Relaxed surfaces of CNb2S2In2 (R-3m)

Miller indices refer to the conventional cell with roughly a = 3.3 Å, c = 42.3 Å. A slab's termination, or an adsorbate's site, needn't be the most stable one. Unless it was free, the lattice is the bulk crystal's, which may come from another functional.

A (0001) slab (1 C, 2 In, 2 Nb and 2 S atoms), relaxed in r2SCAN+rVV10 with the first 2 atoms held:
7
Lattice="3.3022 0 0 -1.6511 2.8598 0 0 0 25.9423" pbc="T T F"
Nb 0 0 11.333
S 1.651 0.953 12.966
S 0 0 7.375
Nb 1.651 0.953 8.984
C 0 1.907 10.159
In 1.651 0.953 15.701
In 0 1.907 18.422

A (0001) slab (1 C, 2 In, 2 Nb and 2 S atoms), relaxed in r2SCAN+rVV10:
7
Lattice="3.3022 0 0 -1.6511 2.8598 0 0 0 25.801" pbc="T T F"
In 0 0 7.426
S 0 0 10.111
Nb 1.651 0.953 11.748
C 0 1.907 12.901
Nb 0 0 14.053
S 1.651 0.953 15.691
In 1.651 0.953 18.375
